Relaxed crystal structures

CoTa2O6 (P42/mnm), relaxed in r2SCAN:
{"group": "P4_2/mnm", "cell": {"a": 4.747, "c": 9.118}, "sites": [["Co", "2a", 0, 0, 0], ["Ta", "4e", 0, 0, 0.3306], ["O", "4f", 0.3102, 0.3102, 0], ["O", "8j", 0.2955, 0.2955, 0.3244]]}
